Relaxed crystal structures

Cs2ZrCl4F2 (C2/m), relaxed in r2SCAN+rVV10:
{"group": "C2/m", "cell": {"a": 9.88, "b": 10.273, "c": 7.15, "beta": 134.3}, "sites": [["Cs", "4g", 0, 0.2165, 0], ["Zr", "2c", 0, 0, 0.5], ["Cl", "4h", 0, 0.243, 0.5], ["Cl", "4i", 0.2872, 0, 0.9788], ["F", "4i", 0.1522, 0, 0.4142]]}

Cs2TlInF6 (Fm-3m), relaxed in r2SCAN+rVV10:
{"group": "Fm-3m", "cell": {"a": 9.379}, "sites": [["Cs", "8c", 0.25, 0.25, 0.25], ["In", "4a", 0, 0, 0], ["Tl", "4b", 0.5, 0.5, 0.5], ["F", "24e", 0.2211, 0, 0]]}

Cs2TlScF6 (Fm-3m), relaxed in r2SCAN+rVV10:
{"group": "Fm-3m", "cell": {"a": 9.295}, "sites": [["Cs", "8c", 0.25, 0.25, 0.25], ["Sc", "4a", 0, 0, 0], ["Tl", "4b", 0.5, 0.5, 0.5], ["F", "24e", 0.2164, 0, 0]]}

CsTlPdF6 (F-43m), relaxed in r2SCAN+rVV10:
{"group": "F-43m", "cell": {"a": 8.657}, "sites": [["Cs", "4c", 0.25, 0.25, 0.25], ["Tl", "4d", 0.75, 0.75, 0.75], ["Pd", "4a", 0, 0, 0], ["F", "24f", 0.2216, 0, 0]]}

Cs2TlRhF6 (Fm-3m), relaxed in r2SCAN+rVV10:
{"group": "Fm-3m", "cell": {"a": 9.148}, "sites": [["Cs", "8c", 0.25, 0.25, 0.25], ["Rh", "4a", 0, 0, 0], ["Tl", "4b", 0.5, 0.5, 0.5], ["F", "24e", 0.2172, 0, 0]]}

CsBr2F (P4/mmm), relaxed in r2SCAN+rVV10:
{"group": "P4/mmm", "cell": {"a": 4.196, "c": 7.3}, "sites": [["Cs", "1c", 0.5, 0.5, 0], ["F", "1a", 0, 0, 0], ["Br", "2g", 0, 0, 0.3379]]}

Cs2InGaF6 (Fm-3m), relaxed in r2SCAN+rVV10:
{"group": "Fm-3m", "cell": {"a": 9.041}, "sites": [["Cs", "8c", 0.25, 0.25, 0.25], ["Ga", "4a", 0, 0, 0], ["In", "4b", 0.5, 0.5, 0.5], ["F", "24e", 0.2104, 0, 0]]}

Cs2ScInF6 (Fm-3m), relaxed in r2SCAN+rVV10:
{"group": "Fm-3m", "cell": {"a": 9.244}, "sites": [["Cs", "8c", 0.25, 0.25, 0.25], ["Sc", "4a", 0, 0, 0], ["In", "4b", 0.5, 0.5, 0.5], ["F", "24e", 0.218, 0, 0]]}

CsTlF3 (C2/m), relaxed in r2SCAN+rVV10:
{"group": "I2/m", "cell": {"a": 6.829, "b": 6.595, "c": 9.428, "beta": 88.82}, "sites": [["Cs", "4i", 0.5022, 0, 0.252], ["Tl", "2a", 0, 0, 0], ["Tl", "2c", 0.5, 0.5, 0], ["F", "4i", 0.0642, 0, 0.2245], ["F", "8j", 0.2216, 0.2314, -0.0363]]}
